Relaxed structures from a DFT study of an adlayer of CH3O on Ni/Si-terminated NiSi(010) (axes b < a < c)

They can include metastable forms and reference structures, such as a clean host or a free molecule. Learned potentials proposed many of the starting structures, and made any amorphous part.

A slab (C12H36Ni40O12Si40), relaxed in rev-vdW-DF2 with the first 32 atoms held:
140
Lattice="11.2008 0 0 -5.6004 10.3126 0 0 0 25" pbc="T T F"
Ni 1.742 0.04 6
Ni 7.342 0.04 6
Si -0.473 0.931 6
Si 5.128 0.931 6
Ni 1.058 2.618 6
Ni 6.659 2.618 6
Si 3.273 3.509 6
Si 8.873 3.509 6
Ni 1.742 5.196 6
Ni 7.343 5.196 6
Si -0.473 6.087 6
Si 5.128 6.087 6
Ni 1.058 7.774 6
Ni 6.659 7.774 6
Si -2.328 8.666 6
Si 3.273 8.666 6
Si 2.328 1.647 7.682
Si 7.928 1.647 7.682
Ni -1.058 2.538 7.682
Ni 4.542 2.538 7.682
Si 0.473 4.225 7.682
Si 6.073 4.225 7.682
Ni -1.742 5.117 7.682
Ni 3.858 5.117 7.682
Si -3.273 6.803 7.682
Si 2.328 6.803 7.682
Ni -1.058 7.695 7.682
Ni 4.542 7.695 7.682
Si 0.473 9.382 7.682
Si 6.073 9.382 7.682
Ni -1.742 10.273 7.682
Ni 3.858 10.273 7.682
Si -0.493 1 9.349
Si 5.143 0.961 9.323
Ni 6.681 2.639 9.312
Ni 1.064 2.676 9.348
Ni 1.777 5.183 9.326
Ni 7.33 5.171 9.333
Si -2.372 8.694 9.314
Ni 1.729 0.093 9.373
Ni 7.356 0.082 9.375
Si 8.923 3.516 9.373
Si 3.329 3.565 9.403
Si -0.452 6.041 9.385
Si 5.055 6.046 9.426
Ni 1.061 7.749 9.418
Ni 6.623 7.741 9.372
Si 3.248 8.653 9.36
Si -3.099 6.759 10.896
Ni -1.085 7.707 10.923
Si 0.367 9.423 10.919
Si 5.887 9.394 10.868
Ni 3.86 0.021 11.015
Si 2.363 1.771 10.982
Si 7.974 1.786 11.031
Ni 4.555 2.495 11.037
Si 6.02 4.192 10.97
Ni -1.656 4.994 11.037
Si 2.36 6.667 11.05
Ni 3.824 10.303 11.027
Si 0.554 4.329 11.117
Ni 4.468 7.631 11.081
Ni -1.032 2.551 11.164
Ni 3.867 4.989 11.39
Ni 1.7 0.046 12.245
Ni 6.728 7.869 12.202
Ni 7.324 0.099 12.32
Ni 7.394 5.232 12.286
Ni 0.937 7.781 12.302
Si -0.37 0.808 12.643
Si 5.245 0.891 12.619
Ni 1.07 2.614 12.626
Ni 6.64 2.715 12.627
Si 3.044 8.612 12.648
Si -2.394 8.674 12.563
Si 5.374 6.193 12.702
Ni 1.603 5.362 12.806
Si -1.677 3.935 13.078
Si 3.626 4.027 13.45
O 2.712 2.604 13.787
Si -0.094 6.627 13.819
O 8.167 3.27 13.942
O -0.407 3.301 14.092
O -1.477 5.556 14.138
O 4.735 0.636 14.197
O 10.138 0.566 14.153
O 5.105 3.524 14.159
O 3.552 8.344 14.225
O -1.969 8.433 14.208
H 7.762 6.159 14.33
O 5.195 6.147 14.383
O 2.757 4.996 14.567
H 6.348 7.835 14.718
H -3.579 9.622 14.742
H 6.679 0.219 14.78
C -2.594 5.888 14.981
C 5.644 0.087 15.128
H 2.217 1.202 15.186
H 7.427 1.805 15.18
H 9.187 1.998 15.221
C 2.685 2.183 15.157
C 8.242 2.529 15.178
C -2.744 9.076 15.212
H -0.121 9.319 15.229
C 10.843 0.289 15.344
C 5.773 7.072 15.267
H 0.584 0.842 15.396
O 0.254 7.026 15.405
H 1.818 8.429 15.369
C 2.844 8.808 15.361
H 5.449 9.529 15.429
H 2.832 9.907 15.395
H 3.705 2.068 15.527
C -0.171 3.664 15.456
C 5.453 3.666 15.532
H 0.635 4.406 15.509
H 6.303 4.354 15.626
H 8.345 5.018 15.594
H -2.333 6.722 15.622
H 2.133 2.894 15.78
H -2.129 9.783 15.781
H 5.73 2.684 15.936
H -1.064 4.08 15.934
C 2.84 5.519 15.886
H 4.997 7.577 15.855
H -3.168 8.338 15.913
H 0.112 2.764 16.014
H 8.125 3.2 16.044
H 2.137 6.348 15.96
H 6.442 6.548 15.977
H 5.516 0.58 16.112
H 4.627 4.055 16.132
H 3.847 5.883 16.099
H 10.222 0.589 16.207
H 3.36 8.447 16.268
H 2.568 4.745 16.631
C -0.204 6.961 16.733
H -0.966 7.735 16.93
H -0.625 5.974 16.989
H 0.651 7.151 17.406

A slab (C13H39Ni40O13Si40), relaxed in rev-vdW-DF2 with the first 32 atoms held:
145
Lattice="11.2008 0 0 -5.6004 10.3126 0 0 0 25" pbc="T T F"
Ni 1.742 0.04 6
Ni 7.342 0.04 6
Si -0.473 0.931 6
Si 5.128 0.931 6
Ni 1.058 2.618 6
Ni 6.659 2.618 6
Si 3.273 3.509 6
Si 8.873 3.509 6
Ni 1.742 5.196 6
Ni 7.343 5.196 6
Si -0.473 6.087 6
Si 5.128 6.087 6
Ni 1.058 7.774 6
Ni 6.659 7.774 6
Si -2.328 8.666 6
Si 3.273 8.666 6
Si 2.328 1.647 7.682
Si 7.928 1.647 7.682
Ni -1.058 2.538 7.682
Ni 4.542 2.538 7.682
Si 0.473 4.225 7.682
Si 6.073 4.225 7.682
Ni -1.742 5.117 7.682
Ni 3.858 5.117 7.682
Si -3.273 6.803 7.682
Si 2.328 6.803 7.682
Ni -1.058 7.695 7.682
Ni 4.542 7.695 7.682
Si 0.473 9.382 7.682
Si 6.073 9.382 7.682
Ni -1.742 10.273 7.682
Ni 3.858 10.273 7.682
Ni 1.727 5.233 9.234
Si -0.407 0.875 9.337
Ni 1.099 2.674 9.344
Si 3.3 3.578 9.346
Si 8.832 3.557 9.275
Ni 7.342 5.224 9.282
Ni 6.663 7.748 9.323
Si 3.246 8.68 9.308
Ni 7.255 0.019 9.38
Ni 1.776 0.056 9.429
Si 5.043 0.967 9.422
Ni 6.659 2.609 9.402
Si -0.523 6.195 9.388
Ni 1.096 7.783 9.374
Si 5.075 6.039 9.452
Si -2.287 8.664 9.48
Ni -0.975 2.577 10.729
Si 8.183 1.57 10.9
Si 0.446 4.404 10.926
Ni 4.511 7.659 10.929
Si 0.104 9.265 10.934
Si 2.37 1.846 11.046
Si 6.104 4.281 10.955
Ni -1.717 5.141 11.005
Si 2.509 6.506 10.994
Si -3.259 6.794 11.009
Si 6.055 9.256 10.975
Ni 3.941 10.102 10.969
Ni 4.496 2.659 11.129
Ni 3.703 0.015 11.228
Ni 4.46 5.407 11.97
Ni 0.927 7.646 12.142
Ni -1.482 7.756 12.083
Ni 1.66 10.255 12.141
Ni 6.801 2.596 12.236
Ni 1.29 0.383 12.393
Ni 0.964 2.816 12.434
Si 8.933 3.429 12.411
Ni 7.425 5.155 12.535
Si 3.012 8.467 12.541
Ni 1.53 5.309 12.625
Ni 6.699 7.752 12.562
Si 5.275 0.97 12.653
Si 3.149 3.737 12.741
Si -2.835 9.216 13.123
O -1.03 2.904 13.747
O 9.501 0.392 13.918
Si -0.221 1.149 13.856
Si 5.134 5.739 14.112
O 3.326 7.857 14.065
Si -0.466 7.316 14.241
O 4.925 0.878 14.29
O 3.538 3.352 14.333
O 0.645 5.956 14.314
O 5.933 7.241 14.338
H 8.086 1.864 14.357
O 6.441 4.658 14.391
H 7.545 0.182 14.451
C 8.393 0.855 14.671
H 2.546 1.591 14.717
O -2.478 9.219 14.732
H 5.887 2.649 14.823
H -1.332 4.673 14.76
H 1.611 3.07 15.024
C -1.101 3.633 14.997
C 2.607 2.616 15.093
O 0.366 8.46 15.147
H 2.32 5.193 15.221
C 5.544 1.703 15.26
O -1.63 6.703 15.334
H 8.114 5.199 15.441
C 3.403 8.407 15.366
H 4.262 9.079 15.445
O 0.248 1.215 15.464
H -0.13 3.561 15.49
C 1.409 5.717 15.505
H 9.331 3.183 15.635
C 7.173 4.688 15.622
O 4.36 5.71 15.595
C 6.398 7.732 15.599
H 6.304 8.823 15.584
H 2.489 8.948 15.605
H 6.385 1.185 15.74
H -3.75 7.458 15.726
H 8.591 0.843 15.757
H 1.978 0.132 15.95
H 7.341 3.653 15.961
H 1.693 6.664 15.975
C -2.705 9.85 15.966
H 4.815 1.927 16.052
H 3.534 7.58 16.071
H 3.743 0.187 16.211
H 2.91 2.605 16.153
H 0.828 5.113 16.221
H 6.631 5.223 16.41
H 5.78 7.327 16.412
C 0.302 8.818 16.511
H 4.764 3.9 16.559
H 0.655 9.853 16.628
C 4.31 4.886 16.726
C -1.479 6.355 16.702
H -2.795 9.077 16.749
C -0.277 1.022 16.761
H -1.62 5.268 16.848
H 10.376 0.071 16.853
H -0.713 8.765 16.92
H 3.26 4.732 17.034
H -0.951 1.845 17.057
H -0.498 6.61 17.119
H 0.957 8.176 17.132
H -2.253 6.868 17.302
H 0.566 1.001 17.473
H 4.833 5.375 17.573

A slab (C13H39Ni40O13Si40), relaxed in rev-vdW-DF2 with the first 32 atoms held:
145
Lattice="11.2008 0 0 -5.6004 10.3126 0 0 0 25" pbc="T T F"
Ni 1.742 0.04 6
Ni 7.342 0.04 6
Si -0.473 0.931 6
Si 5.128 0.931 6
Ni 1.058 2.618 6
Ni 6.659 2.618 6
Si 3.273 3.509 6
Si 8.873 3.509 6
Ni 1.742 5.196 6
Ni 7.343 5.196 6
Si -0.473 6.087 6
Si 5.128 6.087 6
Ni 1.058 7.774 6
Ni 6.659 7.774 6
Si -2.328 8.666 6
Si 3.273 8.666 6
Si 2.328 1.647 7.682
Si 7.928 1.647 7.682
Ni -1.058 2.538 7.682
Ni 4.542 2.538 7.682
Si 0.473 4.225 7.682
Si 6.073 4.225 7.682
Ni -1.742 5.117 7.682
Ni 3.858 5.117 7.682
Si -3.273 6.803 7.682
Si 2.328 6.803 7.682
Ni -1.058 7.695 7.682
Ni 4.542 7.695 7.682
Si 0.473 9.382 7.682
Si 6.073 9.382 7.682
Ni -1.742 10.273 7.682
Ni 3.858 10.273 7.682
Ni 7.381 0.01 9.319
Ni 1.77 0.062 9.335
Si 5.181 0.923 9.309
Ni 6.689 2.629 9.328
Ni 7.307 5.189 9.319
Si -0.476 6.161 9.338
Ni 6.634 7.751 9.342
Si 3.276 8.623 9.349
Si -0.503 1.022 9.369
Ni 1.064 2.683 9.394
Si 8.899 3.446 9.416
Si 3.344 3.652 9.438
Ni 1.711 5.218 9.391
Si 5.054 6.056 9.414
Ni 1.072 7.785 9.383
Si -2.288 8.682 9.381
Si 2.541 1.711 10.813
Ni -1.796 5.104 10.788
Si 5.944 9.369 10.835
Si 7.957 1.58 10.927
Ni 4.635 2.513 10.947
Si -3.189 6.827 10.91
Si 0.232 4.303 11.008
Si 6.036 4.338 11.002
Ni 4.51 7.622 11.046
Si 0.524 9.411 11.047
Ni 3.878 10.244 11.03
Ni -1.608 10.284 11.046
Si 2.358 6.775 11.079
Ni -1.069 7.711 11.197
Ni 3.891 5.034 11.544
Ni -1.29 2.538 11.576
Ni 1.805 0.058 12.096
Ni 1.132 2.68 12.21
Ni 6.69 2.705 12.308
Ni 6.736 7.919 12.316
Ni 1.447 5.298 12.499
Ni 7.502 5.297 12.462
Ni 7.37 0.161 12.6
Si -0.205 0.826 12.593
Si 5.262 1.006 12.645
Ni 1.132 7.928 12.566
Si 3.226 8.706 12.642
Si 5.399 6.199 12.759
Si -2.404 8.758 12.761
Si -0.498 6.386 13.033
O 2.436 2.788 13.627
Si 3.387 4.208 13.713
Si 9.154 2.536 13.782
O 7.765 3.594 13.798
O -1.893 5.726 13.751
O 4.542 0.989 14.149
O 3.949 8.442 14.128
O 10.74 0.651 14.248
H 2.134 0.915 14.316
O 8.238 1.198 14.391
O 2.278 5.271 14.443
O 5.154 6.075 14.434
O 0.282 7.115 14.417
O -1.983 8.673 14.397
H -4.836 9.36 14.604
C 2.099 1.936 14.718
H 6.836 7.201 14.789
H 1.083 2.173 15.046
H 6.345 2.646 14.963
C 6.961 3.536 14.994
H 6.321 4.411 14.98
O -1.195 3.162 15.076
O 4.221 3.676 15.077
H 0.467 4.563 15.125
H 2.148 8.445 15.097
C -2.082 5.791 15.166
C 3.155 8.052 15.228
C -5.446 10.089 15.154
H 6.204 0.524 15.268
C 5.994 6.755 15.342
H 3.105 6.96 15.291
C 5.169 0.832 15.399
H 8.324 5.114 15.447
H -2.368 6.801 15.45
H 2.826 2.044 15.53
C 1.454 4.82 15.522
H 0.118 8.79 15.608
C -2.633 9.019 15.601
H -2.862 10.086 15.649
H -1.175 5.496 15.697
C 0.168 7.701 15.698
H 5.007 9.551 15.741
C 8.321 0.795 15.757
H -3.56 8.46 15.761
H 0.786 0.343 15.858
H 7.6 3.516 15.887
H 5.441 7.543 15.866
H 2.235 10.139 15.869
H 4.656 0.074 15.994
H 5.122 1.772 15.968
H 1.874 3.935 16.011
H 9.357 0.7 16.083
H 6.395 6.056 16.094
H -0.707 7.349 16.248
H 3.576 8.461 16.165
H 1.38 5.612 16.278
H 1.048 7.441 16.307
H 7.803 1.511 16.416
C 4.278 4.214 16.371
H 3.924 5.255 16.424
H -1.968 8.779 16.446
C -1.008 3.006 16.463
H -0.419 2.104 16.7
H -0.452 3.876 16.848
H 5.315 4.189 16.75
H 9.243 2.956 17.021
H 3.666 3.602 17.065

A slab (C13H39Ni40O13Si40), relaxed in rev-vdW-DF2 with the first 32 atoms held:
145
Lattice="11.2008 0 0 -5.6004 10.3126 0 0 0 25" pbc="T T F"
Ni 1.742 0.04 6
Ni 7.342 0.04 6
Si -0.473 0.931 6
Si 5.128 0.931 6
Ni 1.058 2.618 6
Ni 6.659 2.618 6
Si 3.273 3.509 6
Si 8.873 3.509 6
Ni 1.742 5.196 6
Ni 7.343 5.196 6
Si -0.473 6.087 6
Si 5.128 6.087 6
Ni 1.058 7.774 6
Ni 6.659 7.774 6
Si -2.328 8.666 6
Si 3.273 8.666 6
Si 2.328 1.647 7.682
Si 7.928 1.647 7.682
Ni -1.058 2.538 7.682
Ni 4.542 2.538 7.682
Si 0.473 4.225 7.682
Si 6.073 4.225 7.682
Ni -1.742 5.117 7.682
Ni 3.858 5.117 7.682
Si -3.273 6.803 7.682
Si 2.328 6.803 7.682
Ni -1.058 7.695 7.682
Ni 4.542 7.695 7.682
Si 0.473 9.382 7.682
Si 6.073 9.382 7.682
Ni -1.742 10.273 7.682
Ni 3.858 10.273 7.682
Ni 7.384 0.006 9.31
Ni 1.771 0.063 9.336
Si 5.183 0.926 9.304
Ni 6.689 2.635 9.323
Ni 7.306 5.193 9.32
Si -0.475 6.161 9.341
Ni 6.636 7.754 9.347
Si -0.494 1.018 9.363
Ni 1.067 2.685 9.392
Si 8.9 3.449 9.411
Si 3.345 3.653 9.437
Ni 1.709 5.215 9.389
Si 5.053 6.061 9.414
Ni 1.079 7.78 9.392
Si 3.28 8.614 9.355
Si -2.284 8.687 9.382
Si 2.54 1.718 10.815
Ni -1.798 5.103 10.782
Si 5.949 9.364 10.847
Si 7.964 1.579 10.904
Ni 4.642 2.52 10.945
Si -3.185 6.836 10.911
Si 0.232 4.307 11.024
Si 6.029 4.35 11.002
Si 0.514 9.42 11.032
Ni 3.883 10.243 11.016
Ni -1.612 10.296 11.044
Si 2.366 6.749 11.087
Ni 4.519 7.614 11.062
Ni -1.062 7.714 11.191
Ni -1.314 2.552 11.605
Ni 3.897 5.024 11.565
Ni 1.795 0.067 12.104
Ni 1.122 2.674 12.216
Ni 6.736 2.729 12.295
Ni 6.744 7.917 12.342
Ni 1.463 5.278 12.527
Ni 7.492 5.307 12.452
Ni 1.118 7.921 12.527
Ni 7.382 0.159 12.566
Si -0.229 0.828 12.601
Si 5.304 1.03 12.617
Si 3.216 8.701 12.621
Si 5.392 6.213 12.796
Si -2.393 8.771 12.751
Si -0.463 6.369 13.06
O 2.459 2.743 13.608
Si 3.402 4.17 13.74
O -1.902 5.684 13.656
Si 9.113 2.544 13.797
O 7.734 3.617 13.844
O 4.652 1.076 14.139
H 2.211 0.83 14.238
O 3.847 8.473 14.152
O 10.713 0.627 14.255
O 8.187 1.201 14.376
O -1.915 8.772 14.374
O 2.265 5.197 14.488
O 5.027 6.064 14.451
O 0.214 7.037 14.504
H -4.825 9.359 14.574
C 2.15 1.843 14.668
H 1.128 2.039 15.001
H 6.302 4.471 15.015
H 7.81 5.798 15.041
C -2.311 5.891 15.011
H 6.402 7.471 15.047
H 1.966 8.518 14.983
O -1.215 3.146 15.092
O 4.246 3.602 15.081
C 6.999 3.644 15.082
C -5.459 10.054 15.143
H 6.423 2.73 15.174
H 2.884 7.014 15.24
C 2.961 8.106 15.187
H 0.113 10.011 15.247
H 0.424 4.703 15.266
H -2.049 6.889 15.325
C 5.185 0.654 15.363
H 2.875 1.948 15.482
C 5.682 6.771 15.484
C 1.471 4.727 15.58
C -2.62 8.974 15.583
C 8.246 0.79 15.741
H -1.853 5.146 15.67
H -3.492 8.32 15.675
H 5.005 9.473 15.703
H -2.949 10.009 15.696
H 5.872 1.389 15.791
H 0.757 0.302 15.865
H 1.765 3.724 15.897
H 7.689 3.766 15.928
C 0.154 7.355 15.877
H 2.002 10.235 15.871
H 9.263 0.523 16.032
H -0.204 8.38 16.019
H 4.372 0.537 16.091
H 4.958 7.328 16.089
H 3.321 8.512 16.15
H 6.213 6.077 16.157
H 1.153 7.288 16.328
H 7.88 1.583 16.41
C 4.264 4.069 16.402
H 1.604 5.395 16.442
H -0.49 6.667 16.443
H -1.956 8.744 16.43
C -0.986 2.906 16.462
H 3.91 5.108 16.5
H -0.458 1.954 16.634
H 5.29 4.019 16.809
H -0.358 3.717 16.863
H 3.628 3.428 17.045
H 9.284 2.896 17.053

A slab (C13H39Ni40O13Si40), relaxed in rev-vdW-DF2 with the first 32 atoms held:
145
Lattice="11.2008 0 0 -5.6004 10.3126 0 0 0 25" pbc="T T F"
Ni 1.742 0.04 6
Ni 7.342 0.04 6
Si -0.473 0.931 6
Si 5.128 0.931 6
Ni 1.058 2.618 6
Ni 6.659 2.618 6
Si 3.273 3.509 6
Si 8.873 3.509 6
Ni 1.742 5.196 6
Ni 7.343 5.196 6
Si -0.473 6.087 6
Si 5.128 6.087 6
Ni 1.058 7.774 6
Ni 6.659 7.774 6
Si -2.328 8.666 6
Si 3.273 8.666 6
Si 2.328 1.647 7.682
Si 7.928 1.647 7.682
Ni -1.058 2.538 7.682
Ni 4.542 2.538 7.682
Si 0.473 4.225 7.682
Si 6.073 4.225 7.682
Ni -1.742 5.117 7.682
Ni 3.858 5.117 7.682
Si -3.273 6.803 7.682
Si 2.328 6.803 7.682
Ni -1.058 7.695 7.682
Ni 4.542 7.695 7.682
Si 0.473 9.382 7.682
Si 6.073 9.382 7.682
Ni -1.742 10.273 7.682
Ni 3.858 10.273 7.682
Ni 7.38 0.026 9.347
Ni 1.766 0.084 9.346
Si 5.188 0.941 9.292
Ni 6.676 2.647 9.276
Si 8.88 3.488 9.337
Ni 7.276 5.2 9.321
Si -0.47 6.126 9.344
Ni 6.613 7.763 9.343
Si -0.494 1.005 9.368
Ni 1.091 2.665 9.353
Si 3.35 3.648 9.43
Ni 1.687 5.192 9.433
Ni 1.076 7.761 9.38
Si 3.284 8.63 9.376
Si -2.321 8.686 9.36
Si 5.053 6.029 9.458
Ni -1.825 5.069 10.764
Si 8.031 1.692 10.87
Si 2.512 1.785 10.884
Si -3.211 6.826 10.905
Si 5.923 9.403 10.86
Ni 3.96 0.022 10.995
Ni 4.66 2.527 10.958
Si 0.111 4.09 10.987
Si 0.451 9.405 10.982
Si 6.12 4.237 11.095
Si 2.385 6.732 11.075
Ni 4.515 7.61 11.088
Ni -1.077 7.687 11.119
Ni 3.891 10.272 11.078
Ni 3.934 5.008 11.568
Ni 1.752 0.12 12.114
Ni 9.578 2.484 12.33
Ni 1.009 2.615 12.319
Ni 6.723 7.928 12.302
Ni 7.401 0.145 12.401
Ni 1.376 5.22 12.404
Ni 7.546 5.241 12.445
Ni 6.98 2.691 12.527
Ni 1.072 7.89 12.458
Si 5.352 1.068 12.586
Si 3.181 8.665 12.647
Si -2.407 8.787 12.61
Si 5.445 6.179 12.814
Si -0.299 0.78 12.862
Si -0.536 6.322 13.011
O -1.951 5.526 13.592
O 2.409 2.77 13.682
Si 3.346 4.205 13.736
O 4.611 1.032 14.069
O 3.687 8.443 14.213
O -1.954 8.769 14.228
O 11.164 0.018 14.326
H 2.215 0.886 14.407
O 2.172 5.265 14.376
O 0.062 7.043 14.448
Si 8.891 2.415 14.476
O 5.208 6.133 14.484
O 7.453 3.307 14.62
C 2.156 1.902 14.791
H 7.611 5.67 14.794
C -2.522 5.863 14.867
H 6.021 7.993 14.948
H -3.822 9.355 14.873
O 4.197 3.785 15.136
H 0.302 4.658 15.055
H -2.363 6.913 15.071
H 1.83 8.835 15.056
C 5.344 0.76 15.245
O 8.47 0.964 15.243
H 6.348 1.176 15.168
H 1.146 2.097 15.169
H 2.456 7.164 15.243
C 2.729 8.225 15.229
C -2.831 9.136 15.277
C 1.317 4.802 15.435
C 5.673 7.077 15.436
H -0.173 9.985 15.396
O -1.226 3.146 15.54
H 2.912 2.053 15.57
H -2.087 5.229 15.645
C 11.02 0.105 15.72
H 6.295 4.598 15.678
H 1.66 3.852 15.844
C -0.149 7.341 15.815
H -2.436 10.014 15.806
C 6.887 3.706 15.869
H -0.763 8.237 15.934
H -0.501 1.097 16.041
H 6.49 6.644 16.039
H -2.926 8.319 16.013
H 4.815 1.209 16.105
H 4.854 7.325 16.123
H 4.699 9.669 16.061
H 3.164 8.51 16.201
H -4.811 10.207 16.202
H 6.221 2.931 16.26
H 3.566 5.384 16.34
H 1.334 5.533 16.251
H -0.628 6.509 16.349
H 0.815 7.527 16.307
C 3.997 4.376 16.405
C 8.136 0.801 16.616
H 7.678 3.929 16.602
H 1.823 10.281 16.712
C -1.025 3.289 16.933
H 4.95 4.462 16.949
H 3.33 3.745 17.024
H 7.665 1.691 17.056
H 9.025 0.551 17.219
H -0.063 2.83 17.226
H -0.969 4.362 17.195
H 9.384 2.833 17.543

A slab (C14H42Ni40O14Si40), relaxed in rev-vdW-DF2 with the first 32 atoms held:
150
Lattice="11.2008 0 0 -5.6004 10.3126 0 0 0 25" pbc="T T F"
Ni 1.742 0.04 6
Ni 7.342 0.04 6
Si -0.473 0.931 6
Si 5.128 0.931 6
Ni 1.058 2.618 6
Ni 6.659 2.618 6
Si 3.273 3.509 6
Si 8.873 3.509 6
Ni 1.742 5.196 6
Ni 7.343 5.196 6
Si -0.473 6.087 6
Si 5.128 6.087 6
Ni 1.058 7.774 6
Ni 6.659 7.774 6
Si -2.328 8.666 6
Si 3.273 8.666 6
Si 2.328 1.647 7.682
Si 7.928 1.647 7.682
Ni -1.058 2.538 7.682
Ni 4.542 2.538 7.682
Si 0.473 4.225 7.682
Si 6.073 4.225 7.682
Ni -1.742 5.117 7.682
Ni 3.858 5.117 7.682
Si -3.273 6.803 7.682
Si 2.328 6.803 7.682
Ni -1.058 7.695 7.682
Ni 4.542 7.695 7.682
Si 0.473 9.382 7.682
Si 6.073 9.382 7.682
Ni -1.742 10.273 7.682
Ni 3.858 10.273 7.682
Ni 1.027 7.771 9.223
Si -0.475 0.973 9.341
Si 5.17 0.953 9.306
Si -0.434 5.986 9.315
Si 5.158 6.074 9.315
Si -2.396 8.716 9.27
Si 3.204 8.673 9.316
Ni 7.342 0.072 9.42
Ni 6.694 2.63 9.375
Ni 1.047 2.667 9.369
Si 3.264 3.51 9.354
Si 8.896 3.541 9.394
Ni 1.743 5.203 9.366
Ni 7.344 5.232 9.388
Ni 6.667 7.772 9.386
Ni 1.689 0.072 9.467
Ni -1.028 7.655 10.671
Ni 3.923 0 10.925
Ni 4.381 7.591 10.896
Ni 3.863 10.278 10.944
Si 6 4.211 10.952
Ni 3.862 5.13 10.963
Ni -1.693 5.153 11.04
Si 2.191 6.947 11.015
Si 5.883 9.195 11.041
Si 0.395 9.313 10.994
Si 7.937 1.631 11.144
Si 2.354 1.743 11.065
Ni 4.529 2.522 11.066
Ni -1.068 2.568 11.138
Si 0.492 4.244 11.149
Si -3.119 7.149 11.21
Ni 7.315 5.38 12.245
Ni -3.762 10.191 12.188
Si -0.141 0.924 12.459
Ni 1.874 5.306 12.521
Ni 0.596 7.64 12.518
Ni 1.778 10.122 12.491
Si 5.29 0.859 12.613
Ni 6.607 2.713 12.605
Si 8.71 3.644 12.63
Si 3.403 3.63 12.73
Ni 1.286 2.72 12.824
Ni -1.858 8.434 12.78
Si 4.493 6.896 12.974
O 5.942 6.182 13.485
H -0.587 5.185 13.883
O 3.175 6.338 13.916
O 10.207 0.615 14.041
O 4.38 3.808 14.043
O 4.601 8.384 14.017
Si -2.69 9.985 14.043
Si 3.329 9.695 14.076
O 4.246 0.794 14.171
O -1.86 3.517 14.164
H 1.146 5.045 14.314
O 6.683 2.698 14.515
O 0.33 6.963 14.453
H 6.609 8.195 14.455
C 0.192 5.552 14.554
H 7.669 6.277 14.593
H 6.739 4.71 14.685
C 6.684 5.804 14.671
Si -0.99 7.987 14.785
H -0.348 2.355 14.861
O 1.67 3.055 14.852
H 6.805 0.687 15.033
H 8.335 1.609 15.029
C 5.686 8.49 14.959
C -0.509 1.341 15.207
C 7.262 1.672 15.237
C 2.868 6.736 15.268
H 2.228 7.616 15.261
H 5.78 9.52 15.265
H 5.179 2.142 15.375
C -2.185 4.035 15.444
C 4.348 4.25 15.378
H -2.152 5.123 15.421
H 4.514 5.318 15.419
H 0.444 0.918 15.532
C 4.352 1.459 15.476
O -3.347 10.149 15.548
H 3.406 1.975 15.617
H -0.026 5.272 15.591
H 6.215 6.149 15.6
O -0.212 9.137 15.708
O 3.05 9.642 15.716
H 8.025 3.712 15.773
H 2.349 5.908 15.761
H 3.78 6.945 15.838
H 5.49 7.86 15.835
H 5.181 3.787 15.925
H 3.402 4.015 15.86
O -1.972 7.159 15.876
H 9.922 1.293 15.98
H 4.542 0.699 16.233
C 1.404 3.152 16.203
H -1.432 3.673 16.16
H 7.16 1.855 16.336
H 0.357 2.934 16.513
H 1.595 4.176 16.613
H 2.032 2.466 16.824
C -3.308 9.711 16.884
H 1.024 8.094 17.043
H -3.635 8.662 16.965
C 0.381 8.99 16.982
C 3.591 9.494 17.009
H 4.676 9.664 17.053
C -1.722 6.686 17.192
H 1.001 9.877 17.168
H -0.683 6.341 17.332
H -2.298 9.796 17.314
H -2.395 5.838 17.396
H 3.384 8.481 17.397
H 1.613 0.038 17.473
H 3.108 10.22 17.685
H -0.376 8.927 17.781
H -1.932 7.468 17.939
